Relaxed structures from a DFT study of the aqueous cleavage of the B-O bond of BF2-OSi(OH)3 (a cluster model of borosilicate glass) by water; 3 further explicit waters

They can include metastable forms and fragments. Learned potentials proposed many of the starting structures.

The reactants' complex (1 B, 2 F, 11 H, 8 O and 1 Si atoms, singlet), relaxed in B3LYP-D4 in a continuum of water:
23
pbc="F F F"
O 0.757 2.107 0.829
Si 0.629 0.824 -0.154
O 0.326 -0.581 0.62
O 1.994 0.725 -1.006
O -0.674 1.132 -1.157
B -1.297 0.492 -2.147
F -0.902 -0.703 -2.607
F -2.368 1.029 -2.74
O -1.389 2.369 2.492
O 0.838 -2.959 -0.711
O -1.701 -0.405 2.328
O 2.439 -1.504 -2.383
H 0.005 2.289 1.446
H -0.452 -0.599 1.251
H 2.196 -0.097 -1.541
H -2.112 2.911 2.137
H -1.214 2.73 3.376
H 0.624 -2.177 -0.15
H 1.294 -3.578 -0.121
H -2.56 -0.633 1.941
H -1.728 0.571 2.459
H 1.933 -2.149 -1.825
H 3.363 -1.794 -2.337

The products' complex (1 B, 2 F, 11 H, 8 O and 1 Si atoms, singlet), relaxed in B3LYP-D4 in a continuum of water:
23
pbc="F F F"
O 2.894 -0.675 2.339
Si 1.603 -0.28 1.427
O 1.076 -1.563 0.523
O 2.062 0.97 0.465
O 0.344 0.195 2.319
B -2.339 -0.583 0.151
F -2.757 -1.489 1.134
F -3.387 -0.29 -0.742
O -1.301 -1.335 -0.716
O -1.776 0.577 0.769
O -0.674 0.122 -2.72
O -0.119 2.08 -0.927
H 2.855 -1.452 2.917
H 1.701 -2.028 -0.056
H 2.848 0.884 -0.097
H 0.719 1.847 -0.471
H -0.44 -1.5 -0.238
H -1.05 -0.808 -1.568
H -1.368 1.199 0.129
H -0.403 0.925 -2.207
H -0.517 0.343 1.829
H -0.092 3.038 -1.073
H 0.123 -0.175 -3.186

An intermediate (1 B, 2 F, 11 H, 8 O and 1 Si atoms, singlet), relaxed in B3LYP-D4 in a continuum of water:
23
pbc="F F F"
O -0.531 -0.738 -1.973
Si 0.653 0.35 -1.731
O 1.051 1.021 -3.169
O 1.913 -0.489 -1.059
O 0.212 1.579 -0.784
B 0.421 2.048 0.546
F -0.224 3.279 0.741
F 1.784 2.147 0.886
O -2.573 0.291 1.108
O -1.38 -2.024 0.271
O 0.991 -1.255 1.478
O -0.183 1.095 1.59
H -0.871 -1.258 -1.201
H 1.28 0.435 -3.906
H 2.743 -0.01 -0.91
H -1.163 0.849 1.402
H -2.978 0.748 0.354
H -1.678 -2.946 0.266
H -2.327 -0.604 0.771
H -0.567 -1.992 0.824
H 1.582 -1.59 2.17
H 0.309 0.217 1.663
H 1.533 -1.155 0.664

An intermediate (1 B, 2 F, 11 H, 8 O and 1 Si atoms, singlet), relaxed in B3LYP-D4 in a continuum of water:
23
pbc="F F F"
O 1.36 -1.023 -1.022
Si 0.777 0.393 -1.578
O 1.572 0.804 -2.952
O -0.774 0.085 -2.057
O 0.874 1.592 -0.513
B 0.408 1.974 0.798
F 1.253 1.405 1.816
F 0.495 3.388 0.915
O -1.333 -0.925 1.552
O 1.246 -1.325 1.708
O -0.958 1.529 1.109
O -2.194 -1.804 -0.687
H 1.352 -1.206 -0.054
H 2.485 1.121 -2.879
H -1.309 0.816 -2.402
H -1.685 -1.341 0.677
H -0.388 -1.247 1.681
H 1.753 -1.929 2.272
H 1.48 -0.412 1.975
H -1.605 1.877 0.477
H -1.223 0.101 1.372
H -1.87 -2.69 -0.916
H -1.718 -1.183 -1.291

An intermediate (1 B, 2 F, 11 H, 8 O and 1 Si atoms, singlet), relaxed in B3LYP-D4 in a continuum of water:
23
pbc="F F F"
O -3.048 0.091 0.737
Si -1.445 -0.174 0.817
O -0.915 0.623 2.116
O -1.185 -1.772 0.802
O -0.654 0.427 -0.552
B -0.487 1.904 -1.019
F -1.398 2.651 -0.264
F -0.837 1.902 -2.379
O 1.374 1.94 1.882
O 0.808 -1.086 -1.858
O 0.842 2.364 -0.776
O 1.251 -2.827 0.192
H -3.582 -0.454 0.139
H -0.031 1.093 2.084
H -0.286 -2.159 0.662
H 1.321 2.128 0.911
H 2.159 1.383 1.993
H 0.328 -1.524 -2.579
H 1.07 -1.804 -1.229
H 1.491 1.967 -1.375
H -0.048 -0.246 -1.131
H 1.265 -3.788 0.056
H 2.007 -2.637 0.772
